Relaxed structures from a DFT study of interstitial H in amorphous In-Ga oxide (In:Ga = 3:1)

They can include metastable forms and reference structures, such as a clean host or a free molecule. Learned potentials proposed many of the starting structures, and made any amorphous part.

A periodic cell (Ga18HIn54O108, charge +1), relaxed in HSE06:
181
Lattice="13.2593 0 0 0 13.2593 0 0 0 13.2593" pbc="T T T"
O 1.566 7.76 0.04
In 4.871 10.507 0.048
O 9.783 12.488 0.113
In 4.472 1.26 0.344
O 1.904 2.344 0.37
Ga 5.341 4.482 0.439
In 3.407 7.051 0.54
In 8.477 10.696 0.476
O 0.164 13.241 0.506
O 11.429 6.92 0.741
O 0.212 4.857 0.766
O 5.289 6.242 0.838
In 11.606 11.513 0.846
Ga 1.888 4.061 0.946
O 7.18 4.106 1.031
In 6.723 7.623 1.005
Ga 1.521 11.968 1.041
O 10.157 4.571 1.094
O 10.307 9.825 1.078
O 8.644 6.776 1.17
O 3.142 13.166 1.209
O 4.741 3.066 1.469
O 0.142 10.669 1.512
O 6.044 0.596 1.594
O 11.789 2.244 1.583
O 8.698 1.206 1.905
Ga 8.452 5.082 2.016
O 4.627 10.68 2.043
In 6.976 2.371 2.231
In 12.053 5.245 2.249
In 10.347 8.135 2.244
O 7.811 11.356 2.32
In 12.948 0.708 2.443
O 2.54 4.652 2.58
O 3.139 7.488 2.587
O 6.031 8.343 2.792
In 5.896 12.142 2.825
O 11.252 12.588 2.772
In 10.244 2.448 2.889
O 1.287 12.542 2.925
Ga 2.867 0.273 2.987
In 8.987 12.766 3.192
O 8.685 3.725 3.273
O 0.2 6.449 3.321
Ga 2 6.246 3.378
O 10.709 6.426 3.358
In 4.057 9.162 3.388
In 4.034 3.382 3.534
O 2.55 1.937 3.607
In 0.106 10.449 3.597
O 11.652 9.094 3.746
O 7.73 5.929 3.847
O 11.488 3.935 3.899
O 8.739 8.577 3.882
O 4.276 12.938 3.985
O 6.147 2.584 4.066
Ga 7.117 7.691 4.094
O 1.941 9.604 4.214
O 9.905 1.055 4.422
O 12.604 1.242 4.41
O 5.024 4.995 4.388
O 7.037 12.897 4.451
In 9.666 5.284 4.772
Ga 11.377 13.025 4.845
In 10.068 9.715 4.938
In 12.323 7.03 4.979
O 9.609 11.737 4.995
Ga 12.577 3.003 5.095
O 4.626 10.249 5.067
In 6.842 4.305 5.169
O 2.47 6.267 5.161
O 12.64 11.671 5.154
O 1.09 3.327 5.331
O 5.608 7.605 5.384
Ga 4.282 6.251 5.472
In 5.881 1.133 5.589
Ga 2.311 1.965 5.631
In 3.491 11.902 5.624
O 4.132 2.38 5.725
O 2.054 0.182 5.929
O 8.734 3.83 6.008
Ga 1.702 9.066 5.975
O 10.595 6.511 6.113
O 13.179 8.604 6.059
H 6.638 6.759 6.212
In 7.771 11.943 6.191
In 9.518 1.883 6.268
O 12.996 5.472 6.292
O 11.424 2.946 6.535
O 7.313 6.201 6.665
O 5.093 12.766 6.738
O 11.213 0.163 6.758
O 7.698 0.749 6.789
In 1.614 4.855 6.757
In 5.257 9.29 6.819
O 7.286 9.983 6.761
O 1.961 10.846 6.758
In 0.462 12.464 6.808
O 10.346 9.784 6.949
O 6.365 3.23 6.99
O 3.144 8.417 6.986
O 4.045 5.4 7.12
O 2.337 2.895 7.55
In 11.399 5.063 7.543
In 4.423 3.387 7.658
In 12.066 8.985 7.915
In 10.79 11.785 8.011
O 12.787 11.221 8.242
O 8.717 11.888 8.217
In 7.956 3.736 8.285
In 11.738 1.706 8.371
O 9.552 1.992 8.378
Ga 7.1 6.82 8.392
O 5.528 7.857 8.445
In 8.633 9.696 8.412
O 4.466 10.561 8.432
O 0.344 0.655 8.468
In 3.489 6.926 8.519
Ga 4.678 12.419 8.48
O 9.595 4.907 8.603
O 1.729 5.813 8.618
O 0.7 8.713 8.636
In 2.35 10.012 8.681
O 12.27 3.634 8.947
In 8.066 0.648 8.969
O 11.684 6.842 8.955
O 3.069 12.952 9.139
O 8.506 7.722 9.195
In 2.148 1.61 9.255
O 6.827 5.269 9.308
O 10.671 9.86 9.413
O 4.246 2.528 9.55
O 5.999 13.219 9.546
In 0.381 7.006 9.678
O 11.232 13.096 9.731
O 7.196 2.462 9.873
O 3.055 8.502 10.045
O 7.038 9.921 9.993
In 13.182 12.246 10.144
O 4.107 5.817 10.199
In 9.986 6.121 10.158
In 5.06 8.988 10.402
O 1.575 10.858 10.448
Ga 5.495 1.619 10.597
O 1.59 3.014 10.689
In 12.926 3.934 10.812
Ga 5.835 5.734 10.779
In 6.74 11.737 10.927
O 8.341 13.101 10.903
In 2.747 4.617 11.032
O 1.223 0.304 11.177
O 0.841 5.651 11.22
O 6.287 7.435 11.24
In 2.974 12.325 11.24
In 8.067 8.532 11.299
O 4.748 10.993 11.258
In 10.158 12.234 11.309
O 13.027 8.29 11.411
In 11.208 9.314 11.381
O 4.138 0.728 11.664
O 9.941 7.598 11.71
O 9.255 10.297 11.703
In 7.726 3.441 11.807
O 11.355 5.049 11.815
O 8.696 5.305 11.756
O 5.768 4.318 11.912
In 1.913 9.258 11.917
O 11.99 11.271 11.869
O 12.466 2.256 11.955
O 6.4 1.755 12.337
O 9.207 2.182 12.469
Ga 0.73 1.409 12.585
O 4.064 8.706 12.644
In 13.154 6.651 12.859
Ga 10 6.036 13.007
O 2.496 11.064 12.986
O 6.803 11.935 12.983
In 10.945 3.043 13.07
O 3.152 4.96 13.084
O 7.051 9.245 13.125
In 7.993 0.538 13.161

A periodic cell (Ga18HIn54O108, charge -1), relaxed in r2SCAN:
181
Lattice="13.2593 0 0 0 13.2593 0 0 0 13.2593" pbc="T T T"
O 1.599 7.724 0.129
In 4.872 10.484 0.07
O 9.766 12.443 0.093
In 4.403 1.307 0.305
O 2.077 2.345 0.301
Ga 5.388 4.547 0.357
In 3.499 7.079 0.537
In 8.49 10.643 0.47
O 0.241 13.252 0.522
O 0.267 4.774 0.77
O 11.453 6.818 0.83
In 11.595 11.456 0.84
Ga 1.97 4.056 0.926
O 7.231 4.119 0.901
O 5.389 6.288 0.886
O 10.312 9.719 1.061
Ga 1.541 11.936 1.062
O 10.135 4.48 1.197
O 8.751 6.735 1.229
O 3.173 13.132 1.197
In 6.849 7.628 1.321
O 4.792 3.11 1.406
O 6.023 0.554 1.502
O 11.757 2.127 1.516
O 0.156 10.626 1.488
O 8.71 1.188 1.829
In 6.945 2.342 2.122
Ga 8.434 5.035 2.092
O 4.677 10.607 2.084
In 12.081 5.185 2.286
In 10.392 8.042 2.312
O 7.898 11.344 2.326
In 12.942 0.677 2.462
O 2.577 4.653 2.563
O 3.243 7.464 2.601
O 11.293 12.549 2.703
In 10.211 2.545 2.819
In 5.941 12.113 2.806
O 1.33 12.491 2.939
Ga 2.894 0.257 2.97
O 6.204 8.449 3.046
O 8.448 3.557 3.242
O 0.238 6.518 3.2
In 9.051 12.824 3.182
Ga 2.03 6.264 3.33
In 4.04 3.356 3.503
In 4.159 9.09 3.537
O 2.525 1.927 3.554
O 10.765 6.348 3.585
In 0.089 10.447 3.596
O 11.663 3.783 3.749
O 7.613 5.9 3.729
O 11.564 9.154 3.746
O 6.042 2.499 3.959
O 4.321 12.983 3.985
O 8.832 8.154 4.175
O 1.97 9.594 4.182
O 9.973 1.174 4.396
O 5.035 4.962 4.383
O 7.085 12.958 4.369
O 12.698 1.163 4.466
Ga 6.97 7.596 4.505
In 6.943 4.189 4.928
In 12.396 7.018 4.92
In 9.883 9.835 4.869
H 7.991 10.403 4.895
Ga 11.422 13.024 4.912
O 9.833 11.94 4.989
Ga 12.598 2.957 5.07
O 2.397 6.21 5.138
O 4.649 10.363 5.111
In 9.327 6.189 5.204
O 12.707 11.657 5.16
O 1.111 3.327 5.291
O 5.174 7.729 5.302
In 5.855 1.069 5.523
Ga 4.217 6.175 5.452
Ga 2.308 1.974 5.62
In 3.433 11.942 5.605
O 4.125 2.363 5.7
O 2.038 0.214 5.944
Ga 1.658 9.125 5.94
O 8.8 4.129 5.979
O 13.176 8.598 5.989
In 7.785 11.85 6.114
In 9.465 2.069 6.166
O 12.926 5.378 6.19
O 7.512 6.791 6.29
O 10.809 6.94 6.446
O 11.439 2.933 6.52
O 7.706 0.736 6.709
In 1.584 4.832 6.737
O 1.921 10.877 6.741
O 11.42 0.105 6.829
In 0.427 12.538 6.847
O 5.038 12.771 6.752
O 6.41 3.253 6.854
In 5.1 9.332 6.88
O 10.275 9.829 6.905
O 3.97 5.362 7.102
O 2.99 8.462 7.059
O 7.049 10.07 7.101
O 2.344 2.901 7.536
In 4.462 3.373 7.6
In 11.434 4.988 7.567
In 11.77 8.544 7.741
In 10.888 11.653 7.998
Ga 7.086 6.955 8.086
In 7.938 3.751 8.232
O 8.792 11.917 8.194
O 9.523 2.028 8.285
In 11.706 1.661 8.372
O 5.44 7.835 8.398
O 12.918 11.291 8.35
O 0.364 0.736 8.538
O 9.587 4.922 8.543
In 3.414 6.912 8.479
In 8.574 9.746 8.497
Ga 4.631 12.376 8.481
O 1.631 5.811 8.587
O 0.406 8.715 8.624
O 4.319 10.53 8.55
In 2.094 9.987 8.681
In 8.073 0.62 8.884
O 12.253 3.592 8.977
O 6.776 5.37 9.011
O 11.692 6.684 9.086
O 3.037 12.953 9.141
O 8.457 7.701 9.156
In 2.171 1.627 9.256
O 10.655 9.74 9.366
O 4.27 2.562 9.524
O 5.983 13.216 9.504
O 11.201 13.102 9.733
O 7.193 2.477 9.822
In 0.408 7.053 9.76
O 2.888 8.438 10.031
O 4.105 5.786 10.103
In 9.869 6.165 10.11
O 6.984 9.891 10.068
In 13.182 12.304 10.19
In 4.95 8.995 10.352
O 1.54 10.836 10.523
Ga 5.514 1.618 10.557
Ga 5.869 5.746 10.585
O 1.617 3.015 10.71
In 12.951 3.941 10.827
In 6.699 11.744 10.915
O 8.303 13.107 10.88
In 2.814 4.588 11.031
O 1.269 0.302 11.212
O 6.212 7.425 11.165
In 2.981 12.295 11.24
O 0.89 5.645 11.26
O 4.722 11.001 11.277
In 10.128 12.225 11.288
In 7.992 8.476 11.358
In 11.197 9.291 11.355
O 13.025 8.27 11.519
O 4.143 0.736 11.614
O 8.701 5.297 11.727
O 9.93 7.566 11.745
O 9.233 10.26 11.669
In 7.73 3.43 11.826
O 5.787 4.373 11.799
O 12.53 2.225 11.947
O 11.376 4.963 11.948
O 11.973 11.258 11.871
In 1.873 9.241 11.977
O 6.4 1.764 12.303
O 9.232 2.138 12.396
Ga 0.792 1.41 12.611
O 4.042 8.71 12.566
In 13.194 6.602 12.933
In 10.965 2.996 13.045
Ga 10.014 5.985 13.027
O 2.526 11.029 13.029
O 6.798 11.864 12.985
In 7.977 0.499 13.139
O 3.256 4.978 13.078
O 7.056 9.14 13.227

A periodic cell (Ga18HIn54O108, charge -1), relaxed in HSE06:
181
Lattice="13.2593 0 0 0 13.2593 0 0 0 13.2593" pbc="T T T"
O 1.593 7.726 0.09
In 4.813 10.496 0.072
O 9.764 12.433 0.074
In 4.416 1.315 0.304
O 2.075 2.375 0.281
Ga 5.427 4.562 0.362
O 0.252 0.013 0.519
In 3.487 7.088 0.541
In 8.479 10.65 0.469
O 0.278 4.812 0.797
O 11.448 6.829 0.83
In 11.567 11.411 0.837
Ga 1.972 4.076 0.921
O 7.234 4.119 0.929
O 5.384 6.307 0.87
O 10.277 9.715 1.087
Ga 1.534 11.96 1.062
O 10.142 4.491 1.21
O 8.742 6.73 1.238
O 3.18 13.156 1.199
In 6.852 7.631 1.317
O 4.791 3.127 1.383
O 6.011 0.579 1.513
O 11.726 2.113 1.523
O 0.144 10.657 1.5
O 8.705 1.178 1.833
In 6.963 2.341 2.13
Ga 8.447 5.033 2.1
O 4.708 10.598 2.082
In 12.078 5.198 2.29
In 10.392 8.039 2.323
O 7.892 11.37 2.312
In 12.895 0.643 2.442
O 2.596 4.659 2.556
O 3.223 7.476 2.598
O 11.266 12.529 2.67
In 10.217 2.544 2.843
In 5.947 12.129 2.781
O 1.328 12.527 2.923
Ga 2.897 0.271 2.97
O 6.195 8.412 3.048
O 8.459 3.549 3.24
O 0.244 6.495 3.234
In 9.06 12.819 3.176
Ga 2.037 6.253 3.341
In 4.07 3.374 3.474
In 4.167 9.081 3.531
O 2.595 1.94 3.586
O 10.779 6.36 3.598
In 0.072 10.438 3.594
O 11.683 3.782 3.741
O 7.626 5.884 3.75
O 11.546 9.183 3.732
O 6.049 2.496 3.96
O 4.312 12.95 3.978
O 8.833 8.151 4.181
O 1.934 9.586 4.183
O 9.955 1.174 4.409
O 12.664 1.156 4.432
O 5.043 4.943 4.409
O 7.076 12.934 4.369
Ga 6.973 7.58 4.509
In 6.954 4.175 4.937
In 12.41 6.967 4.948
In 9.884 9.833 4.872
H 8.01 10.402 4.901
Ga 11.421 13.021 4.931
O 9.84 11.941 4.976
Ga 12.602 2.938 5.063
O 2.412 6.173 5.142
O 4.585 10.329 5.122
O 12.724 11.668 5.145
In 9.326 6.198 5.205
O 1.109 3.297 5.317
O 5.178 7.715 5.31
In 5.838 1.024 5.496
Ga 4.227 6.161 5.471
Ga 2.342 1.972 5.629
In 3.418 11.937 5.606
O 4.165 2.319 5.753
O 2.031 0.211 5.937
Ga 1.644 9.129 5.941
O 8.817 4.135 5.962
O 13.171 8.561 5.996
In 7.806 11.856 6.108
In 9.452 2.091 6.161
O 12.932 5.356 6.233
O 7.523 6.807 6.296
O 10.815 6.908 6.447
O 11.442 2.913 6.513
O 7.679 0.742 6.702
In 1.591 4.818 6.75
O 5.014 12.749 6.749
O 11.453 0.074 6.841
O 1.915 10.873 6.752
O 6.429 3.328 6.874
In 5.09 9.336 6.878
O 10.29 9.823 6.899
In 0.43 12.537 6.851
O 3.973 5.361 7.122
O 2.97 8.462 7.069
O 7.032 10.097 7.101
O 2.365 2.915 7.536
In 4.482 3.371 7.604
In 11.426 4.96 7.579
In 11.758 8.522 7.725
In 10.907 11.634 8.014
Ga 7.075 6.965 8.083
In 7.934 3.76 8.25
O 8.816 11.921 8.16
O 9.525 2.004 8.262
In 11.709 1.645 8.357
O 5.431 7.843 8.385
O 12.937 11.309 8.366
O 0.374 0.748 8.535
O 9.585 4.908 8.55
In 3.409 6.916 8.484
In 8.561 9.765 8.481
Ga 4.629 12.373 8.481
O 1.623 5.837 8.581
O 0.378 8.717 8.635
O 4.313 10.527 8.557
In 2.077 9.97 8.682
In 8.076 0.611 8.867
O 12.219 3.569 8.992
O 6.8 5.397 9.039
O 11.662 6.68 9.081
O 8.444 7.728 9.14
In 2.181 1.641 9.242
O 3.05 12.971 9.155
O 10.641 9.744 9.351
O 4.296 2.518 9.494
O 5.991 13.2 9.502
In 0.368 7.047 9.747
O 11.215 13.083 9.743
O 7.213 2.472 9.815
O 2.906 8.449 10.032
O 4.098 5.765 10.093
In 9.819 6.195 10.08
O 6.994 9.921 10.069
In 13.191 12.311 10.197
In 4.957 9.03 10.321
Ga 5.523 1.6 10.55
O 1.554 10.835 10.525
Ga 5.856 5.77 10.589
O 1.62 3.046 10.669
In 12.932 3.924 10.827
O 8.32 13.094 10.85
In 6.698 11.759 10.93
In 2.761 4.643 11.04
O 6.202 7.461 11.134
O 1.269 0.303 11.216
O 0.843 5.645 11.243
In 2.982 12.307 11.232
In 11.192 9.28 11.323
O 4.725 11.005 11.291
In 10.13 12.206 11.284
In 7.983 8.502 11.359
O 13.002 8.257 11.506
O 4.168 0.719 11.63
O 8.733 5.274 11.714
O 9.912 7.562 11.722
O 9.245 10.251 11.674
In 7.74 3.424 11.8
O 5.827 4.406 11.811
O 11.962 11.235 11.872
O 12.539 2.239 11.972
O 11.399 4.939 11.996
In 1.886 9.245 11.966
O 6.421 1.764 12.287
O 9.233 2.152 12.411
Ga 0.799 1.417 12.615
O 4.026 8.719 12.587
In 13.183 6.606 12.928
Ga 10.024 5.976 13.019
O 2.521 11.045 13.031
O 6.816 11.889 12.982
In 8.003 0.507 13.13
In 10.964 2.999 13.061
O 3.227 5.016 13.065
O 7.081 9.132 13.23

A periodic cell (Ga18HIn54O108, charge -1), relaxed in r2SCAN:
181
Lattice="13.2593 0 0 0 13.2593 0 0 0 13.2593" pbc="T T T"
In 4.964 10.408 0.089
O 2.193 2.402 0.247
O 1.638 7.744 0.161
O 7.077 9.002 0.187
O 9.707 12.417 0.17
In 4.399 1.378 0.305
Ga 5.477 4.596 0.426
O 0.329 0.119 0.488
In 8.492 10.579 0.482
In 3.56 7.1 0.574
O 0.314 4.757 0.791
O 11.528 6.8 0.769
In 11.633 11.472 0.812
O 7.307 4.12 0.91
O 10.409 9.726 0.883
Ga 2.031 4.082 0.964
O 5.45 6.326 1.003
Ga 1.617 12.046 0.95
O 8.87 6.761 1.139
O 10.201 4.462 1.213
O 3.207 13.186 1.243
O 0.268 10.703 1.295
O 6.054 0.589 1.494
O 11.715 2.113 1.524
O 4.846 3.145 1.455
In 6.967 7.494 1.743
O 8.696 1.183 1.862
Ga 8.556 5.047 2.078
O 4.656 10.645 2.1
In 6.962 2.393 2.189
In 10.572 8.121 2.179
In 12.073 5.192 2.265
In 12.932 0.696 2.416
O 7.876 11.129 2.484
O 2.638 4.664 2.601
O 3.259 7.483 2.648
O 11.29 12.525 2.687
In 5.803 12.24 2.822
In 10.204 2.552 2.856
O 1.312 12.486 2.912
Ga 2.839 0.307 2.999
In 9.032 12.813 3.146
O 0.238 6.454 3.23
O 8.477 3.593 3.291
O 6.313 8.698 3.283
Ga 2.037 6.255 3.355
O 11.972 9.165 3.424
In 0.351 10.525 3.394
O 2.445 1.978 3.527
O 7.723 6.076 3.466
O 10.713 6.493 3.546
In 4.077 3.35 3.566
In 4.11 9.166 3.563
O 11.656 3.809 3.757
Ga 7.606 9.846 3.927
O 6.092 2.57 4.032
O 9.188 8.827 3.991
O 4.245 13.032 4.028
O 2.024 9.591 4.232
O 7.084 12.97 4.346
O 9.985 1.099 4.399
O 12.697 1.125 4.44
O 5.095 5.011 4.376
In 12.343 6.914 4.923
H 5.796 7.592 4.851
In 10.875 10.021 4.928
O 9.745 11.813 4.922
Ga 11.393 13.034 4.876
In 7.043 4.401 4.966
In 9.04 6.881 4.996
Ga 12.548 2.915 5.06
O 4.671 10.422 5.15
O 12.583 11.51 5.058
O 2.334 6.129 5.178
O 1.034 3.319 5.338
O 4.938 7.724 5.298
Ga 4.144 6.059 5.484
In 5.906 1.198 5.626
Ga 2.243 1.968 5.599
O 4.03 2.422 5.648
In 3.421 11.98 5.674
O 1.937 0.199 5.898
O 13.045 8.607 5.938
Ga 1.559 9.114 5.971
O 8.696 3.882 6.138
In 7.845 11.836 6.104
In 9.428 1.952 6.197
O 12.823 5.382 6.263
O 7.381 6.424 6.267
O 10.647 6.994 6.353
O 11.399 2.846 6.501
O 7.732 0.639 6.746
O 1.854 10.881 6.737
In 1.472 4.781 6.808
O 5 12.881 6.772
O 11.444 13.25 6.803
O 6.287 3.08 6.893
In 5.122 9.344 6.881
O 7.198 9.919 6.851
O 10.371 9.866 6.899
In 0.358 12.508 6.854
O 2.934 8.479 7.062
O 3.957 5.338 7.154
In 11.24 4.915 7.485
O 2.294 2.861 7.574
In 4.387 3.343 7.641
In 11.705 8.455 7.778
Ga 7.044 6.824 8.033
In 10.874 11.608 8.125
In 7.868 3.681 8.192
O 8.756 11.835 8.241
O 9.564 1.901 8.325
O 5.434 7.811 8.337
In 11.701 1.641 8.382
O 12.925 11.269 8.397
In 3.379 6.912 8.482
In 8.548 9.664 8.497
O 4.36 10.544 8.506
Ga 4.654 12.395 8.491
O 0.339 0.707 8.557
O 9.549 4.781 8.638
O 1.599 5.812 8.595
O 0.389 8.666 8.563
In 2.054 9.978 8.681
In 8.076 0.574 8.935
O 12.285 3.595 8.893
O 6.709 5.286 9.023
O 11.632 6.646 9.045
O 8.425 7.614 9.045
O 3.04 12.93 9.133
In 2.147 1.595 9.297
O 10.615 9.672 9.392
O 5.999 13.182 9.539
O 4.23 2.549 9.585
O 7.19 2.437 9.837
In 0.35 7.037 9.756
O 11.189 13.073 9.773
O 2.892 8.454 10.014
O 4.062 5.774 10.117
In 9.788 6.179 10.064
O 6.998 9.822 10.06
In 13.193 12.308 10.223
In 4.95 8.975 10.322
O 1.544 10.825 10.538
Ga 5.514 1.601 10.572
Ga 5.829 5.715 10.592
O 1.585 2.99 10.766
In 12.904 3.95 10.771
In 6.738 11.679 10.937
O 8.28 13.095 10.944
In 2.81 4.56 11.09
O 6.184 7.406 11.131
O 1.319 0.302 11.196
O 0.879 5.626 11.243
In 3.038 12.265 11.218
O 4.774 10.955 11.268
In 11.169 9.283 11.411
In 10.106 12.234 11.35
O 13.026 8.265 11.512
In 7.932 8.425 11.503
O 4.172 0.701 11.639
O 8.692 5.3 11.714
O 9.907 7.566 11.711
O 9.164 10.261 11.673
In 7.737 3.434 11.82
O 12.536 2.229 11.923
O 5.786 4.389 11.854
O 11.362 4.921 11.946
O 11.954 11.274 11.871
In 1.898 9.254 12.004
O 6.39 1.782 12.319
O 9.224 2.122 12.414
Ga 0.878 1.52 12.523
O 4.051 8.699 12.561
In 0.017 6.586 12.932
In 10.969 2.983 13.033
Ga 10.033 5.995 12.983
O 2.627 11.065 13.002
O 6.805 11.787 13.047
O 3.28 5.035 13.109
In 7.938 0.514 13.161

A periodic cell (Ga18HIn54O108, charge -1), relaxed in HSE06:
181
Lattice="13.2593 0 0 0 13.2593 0 0 0 13.2593" pbc="T T T"
O 9.643 12.381 0.047
O 1.686 7.713 0.082
In 4.75 10.576 0.098
O 2.253 2.409 0.222
O 7.227 8.906 0.231
In 4.417 1.381 0.311
O 0.35 0.178 0.449
Ga 5.484 4.607 0.434
In 8.446 10.59 0.451
In 3.59 7.111 0.572
In 11.55 11.468 0.725
O 0.394 4.786 0.827
O 11.597 6.82 0.768
O 7.315 4.117 0.919
O 10.357 9.748 0.924
Ga 1.554 12.064 0.896
Ga 2.098 4.084 0.959
O 5.461 6.331 1.039
O 8.911 6.721 1.09
O 10.267 4.459 1.228
O 3.215 13.142 1.176
O 0.196 10.754 1.267
O 6.041 0.602 1.501
O 11.707 2.12 1.532
O 4.874 3.149 1.478
O 8.693 1.203 1.839
In 7.011 7.478 1.751
Ga 8.612 5.045 2.007
O 4.656 10.648 2.131
In 6.957 2.379 2.209
In 10.629 8.14 2.16
In 12.121 5.214 2.27
In 12.879 0.665 2.371
O 7.854 11.191 2.43
O 2.695 4.652 2.606
O 11.254 12.533 2.572
O 3.254 7.5 2.654
In 5.814 12.259 2.802
Ga 2.843 0.265 2.921
In 10.224 2.573 2.864
O 1.281 12.509 2.855
In 9.034 12.835 3.101
O 8.498 3.617 3.254
O 0.295 6.412 3.301
O 6.334 8.677 3.275
O 2.504 1.959 3.448
O 7.82 6.099 3.43
Ga 2.096 6.225 3.386
O 11.996 9.188 3.44
In 0.341 10.555 3.363
O 10.766 6.529 3.533
In 4.136 3.378 3.582
In 4.136 9.167 3.581
O 11.675 3.822 3.754
O 9.209 8.853 3.9
Ga 7.6 9.888 3.896
O 4.194 12.961 3.979
O 6.118 2.599 4.079
O 2.027 9.654 4.22
O 7.048 13.116 4.276
O 9.962 1.123 4.376
O 12.647 1.123 4.398
O 5.18 5.045 4.357
In 7.147 4.488 4.797
H 5.797 7.656 4.83
O 9.784 11.847 4.831
In 12.365 6.909 4.943
In 10.853 10.054 4.892
Ga 11.364 13.042 4.869
In 9.09 6.991 4.955
O 12.589 11.551 5.035
Ga 12.487 2.895 5.087
O 2.439 5.995 5.199
O 4.648 10.39 5.199
O 4.96 7.74 5.321
Ga 2.254 1.91 5.379
O 0.984 3.203 5.422
Ga 4.248 6.039 5.528
O 3.968 2.523 5.641
In 3.398 11.958 5.647
In 5.941 1.214 5.688
In 7.664 11.672 5.838
O 1.932 0.193 5.854
O 13.105 8.568 5.957
Ga 1.579 9.154 5.958
In 9.38 1.787 6.236
O 8.382 3.597 6.163
O 12.784 5.31 6.237
O 7.471 6.439 6.227
O 10.678 7.101 6.306
O 11.306 2.833 6.512
O 1.828 10.903 6.74
O 4.957 12.898 6.709
O 11.351 0.013 6.792
O 7.833 0.305 6.79
In 1.455 4.75 6.769
In 0.346 12.529 6.834
O 10.397 9.951 6.867
In 5.124 9.387 6.957
O 2.934 8.502 7.074
O 4.206 5.371 7.213
O 7.122 10.112 7.196
O 6.167 2.556 7.321
In 11.28 4.866 7.542
In 4.355 3.349 7.735
O 2.313 3.034 7.754
In 11.707 8.484 7.75
Ga 7.055 6.817 7.992
In 10.86 11.63 8.094
In 7.821 3.593 8.236
In 11.631 1.614 8.42
O 9.473 1.866 8.35
O 1.605 5.925 8.438
O 5.458 7.823 8.35
O 12.883 11.325 8.382
Ga 4.63 12.46 8.439
O 0.298 0.752 8.451
O 9.485 4.821 8.509
In 3.422 6.911 8.472
O 4.269 10.634 8.467
O 0.36 8.707 8.616
In 8.508 9.717 8.704
In 2.079 9.958 8.666
O 8.955 11.796 8.921
In 8.005 0.517 8.966
O 12.215 3.548 8.962
O 6.718 5.273 8.985
O 11.636 6.597 9.007
O 8.394 7.628 9.033
O 3.057 13.078 9.111
In 2.024 1.628 9.27
O 10.64 9.549 9.351
O 5.956 13.215 9.53
In 0.357 7.013 9.708
O 4.212 2.777 9.833
O 11.232 13.145 9.814
O 7.21 2.436 9.947
In 9.742 6.196 9.974
O 2.932 8.472 10.026
O 4.043 5.81 10.15
O 6.93 9.812 10.238
In 13.139 12.273 10.246
Ga 5.825 5.7 10.548
In 4.959 8.922 10.455
O 1.533 10.837 10.497
Ga 5.512 1.667 10.631
O 1.567 2.945 10.826
In 12.935 3.962 10.791
In 6.603 11.718 10.979
O 1.271 0.295 11.15
In 2.987 4.372 11.072
In 2.997 12.309 11.142
O 8.141 13.134 11.065
O 0.94 5.605 11.164
O 6.22 7.353 11.155
O 4.66 10.974 11.235
In 9.959 12.132 11.155
In 11.194 9.234 11.348
O 13.05 8.238 11.493
In 7.949 8.37 11.586
O 4.217 0.654 11.663
O 8.798 5.254 11.663
O 9.943 7.525 11.663
O 9.193 10.17 11.651
O 11.871 11.245 11.802
O 12.553 2.265 11.946
In 7.75 3.456 11.855
O 5.827 4.43 11.866
In 1.893 9.232 11.94
O 11.476 4.937 12.026
O 6.371 1.829 12.392
O 9.238 2.17 12.442
Ga 0.914 1.56 12.477
O 4.097 8.741 12.601
Ga 10.109 6.007 12.945
In 0.062 6.533 12.876
In 10.991 2.988 13.043
O 2.559 11.06 12.963
In 7.972 0.552 13.138
O 3.346 5.012 13.093
O 6.668 11.706 13.073
